Relaxed surfaces of TaSbO5 (Cc)

Miller indices refer to the conventional cell with roughly a = 12.8 Å, b = 4.8 Å, c = 5.5 Å, beta = 104.1°. A slab's termination, or an adsorbate's site, needn't be the most stable one. Unless it was free, the lattice is the bulk crystal's, which may come from another functional.

A (100) slab (20 O, 4 Sb and 4 Ta atoms), relaxed in r2SCAN with the first 12 atoms held:
28
Lattice="4.8098 0 0 0 5.4519 0 0 0 26.2815" pbc="T T F"
O 0.314 0.68 11.387
O 4.496 3.406 11.387
Ta 1.226 2.265 11.66
Ta 3.584 4.991 11.66
O 2.773 1.276 12.554
O 2.037 4.002 12.554
O 0.362 2.363 13.728
O 4.448 5.089 13.728
Sb 3.574 1.319 14.451
Sb 1.236 4.045 14.451
O 2.044 0.243 14.986
O 2.766 2.969 14.986
O 2.115 1.119 7.314
O 2.694 3.845 7.314
Sb 1.307 2.719 8.111
Sb 3.503 5.445 8.111
O 4.488 1.679 8.306
O 0.322 4.405 8.306
O 1.915 2.587 9.953
O 2.894 5.313 9.953
O 4.346 1.085 16.208
O 0.463 3.811 16.208
Ta 3.744 0.996 17.973
O 2.264 2.202 18.016
Ta 1.066 3.722 17.973
O 2.546 4.928 18.016
O 4.675 2.461 18.823
O 0.135 5.187 18.823

A (010) slab (50 O, 10 Sb and 10 Ta atoms), relaxed in r2SCAN:
70
Lattice="5.4519 0 0 2.4217 12.5551 0 0 0 26.2974" pbc="T T F"
O 6.03 9.011 7.236
O 2.796 10.783 7.158
O 2.095 1.953 7.311
O 4.418 3.425 7.316
O 5.382 6.124 7.578
Ta 3.551 1.893 8.235
Sb 6.793 10.679 8.222
Ta 5.106 7.832 8.315
O 3.971 0.048 8.43
Sb 5.555 4.387 8.517
O 3.334 7.787 9.01
O 1.851 4.885 9.086
O 5.104 10.1 9.188
O 5.581 2.561 9.356
O 6.155 7.647 9.821
O 4.443 5.055 9.914
O 2.348 10.053 9.941
O 1.363 0.002 9.97
O 2.827 2.549 9.965
Ta 2.374 8.014 10.66
Sb 4.079 10.78 10.737
Ta 1.058 1.645 10.771
Sb 2.838 4.451 10.774
O 2.617 6.309 11.374
O 4.049 8.835 11.499
O 1.164 3.771 11.614
O 5.716 11.345 11.573
O 4.941 1.336 11.707
O 6.75 8.851 12.246
O 2.226 1.438 12.325
O 3.915 3.734 12.335
O 3.029 11.272 12.309
O 5.339 6.233 12.391
Ta 5.037 7.928 13.073
Sb 6.798 10.744 13.058
Ta 3.826 1.65 13.224
Sb 5.587 4.466 13.239
O 6.55 12.51 13.906
O 1.819 4.994 13.988
O 3.437 7.715 13.972
O 5.126 10.012 13.963
O 5.539 2.573 14.052
O 6.152 7.614 14.591
O 4.505 5.068 14.725
O 2.375 10.048 14.684
O 2.839 2.557 14.798
O 1.406 0.032 14.923
Ta 2.268 7.923 15.526
Sb 4.049 10.728 15.523
Ta 1.163 1.736 15.637
Sb 2.869 4.502 15.56
O 2.574 6.28 16.327
O 4.038 8.827 16.332
O 1.137 3.775 16.356
O 5.654 11.332 16.384
O 4.944 1.369 16.477
O 6.791 8.838 16.941
O 3.893 3.823 17.109
O 3.061 11.162 17.211
O 2.123 1.509 17.287
Sb 6.766 10.664 17.781
O 5.182 6.326 17.867
Ta 3.896 1.555 17.982
Sb 5.582 4.401 18.075
Ta 4.762 8.17 18.062
O 6.593 12.402 18.72
O 3.306 8.23 18.986
O 5.629 9.703 18.982
O 4.819 2.733 19.062
O 1.585 4.505 19.139

A (111) slab (40 O, 8 Sb and 8 Ta atoms), relaxed in r2SCAN with the first 24 atoms held:
56
Lattice="6.891 0 0 -0.4799 7.2544 0 0 0 27.4356" pbc="T T F"
O 5.986 6.025 11.249
Sb 1.356 1.923 11.455
Sb 1.093 5.594 11.501
O 3.053 5.399 11.576
O 1.763 0.175 12.117
O 4.676 0.731 12.097
Ta 4.415 6.203 12.542
Ta 4.639 2.606 12.573
O 2.788 2.698 12.567
O -0.089 2.103 12.884
O 0.936 4.879 13.269
O 5.13 4.408 13.4
O 5.975 6.806 14.036
O 3.378 6.298 14.173
O 4.788 1.848 14.542
Sb -0.322 5.001 14.748
Sb 6.785 1.417 14.794
O 1.854 1.222 14.869
O 0.085 3.253 15.41
O 2.998 3.808 15.39
Ta 3.216 2.027 15.834
Ta 2.96 5.684 15.866
O 1.109 5.775 15.86
O 5.123 5.18 16.177
O 2.795 1.069 7.146
O 2.654 4.746 7.691
O 0.138 6.948 7.677
O 0.673 2.839 7.961
O 4.567 2.715 8.138
Sb 2.195 6.619 8.088
Sb 2.592 2.754 8.183
O 4.074 6.938 8.766
O 5.912 4.895 8.894
Ta 6.071 3.089 9.187
Ta 5.924 6.754 9.182
O 1.184 6.328 9.71
O 2.598 1.865 9.888
O 6.786 1.29 10.06
O 0.816 3.729 10.68
O 5.074 3.168 10.854
O 6.661 0.675 16.532
O 3.989 0.242 16.631
O 4.905 2.674 17.324
O 2.241 2 17.531
O 2.901 4.999 17.689
Sb 5.46 0.827 18.062
Sb 5.23 4.474 18.148
O 0.24 4.267 18.576
O 5.294 6.297 18.679
O 0.14 1.252 19.126
O 3.996 1.066 19.312
Ta 2.068 1.267 19.267
Ta 2.016 4.662 19.298
O 4.027 4.189 19.655
O 1.677 6.426 19.805
O 1.946 2.872 20.229

A (110) slab (30 O, 6 Sb and 6 Ta atoms), relaxed in r2SCAN with the first 14 atoms held:
42
Lattice="5.4519 0 0 -1.5151 6.7224 0 0 0 27.4797" pbc="T T F"
O -0.128 4.821 11.941
Sb 0.109 2.865 12.003
O 0.065 0.808 12.072
O 2.791 0.545 12.76
O 1.758 3.076 12.949
Ta -0.461 6.142 13.198
O 4.484 2.818 13.623
O 3.406 5.561 13.952
Sb 2.835 2.029 14.186
O 0.68 5.337 14.537
O 1.152 1.041 14.744
O 3.878 0.782 15.419
O 2.598 3.443 15.538
Ta 2.265 5.266 15.487
O 0.196 2.76 7.434
O -0.165 6.394 7.356
Sb 0.228 4.588 7.97
O 2.695 2.353 8.384
O 1.995 4.942 8.446
Ta 1.123 1.22 8.584
O 4.991 0.686 9.45
O -0.992 4.628 9.359
Sb 2.825 3.694 9.793
O 2.207 0.36 9.952
O 1.054 2.846 10.216
Ta 3.79 0.299 10.978
O 3.843 2.491 10.979
O 2.555 5.187 11.042
O -0.102 3.093 16.456
O 4.01 5.828 16.501
Sb 0.094 1.167 16.573
O 1.326 5.463 17.229
O 1.763 1.317 17.539
Ta -0.471 4.535 17.677
O 4.456 0.945 18.215
O 3.298 3.754 18.172
Sb 2.796 0.217 18.853
O 0.449 3.368 19.028
O -0.351 5.891 19.068
Ta 2.154 3.541 19.575
O 2.096 5.394 20.042
O 2.614 1.747 20.162
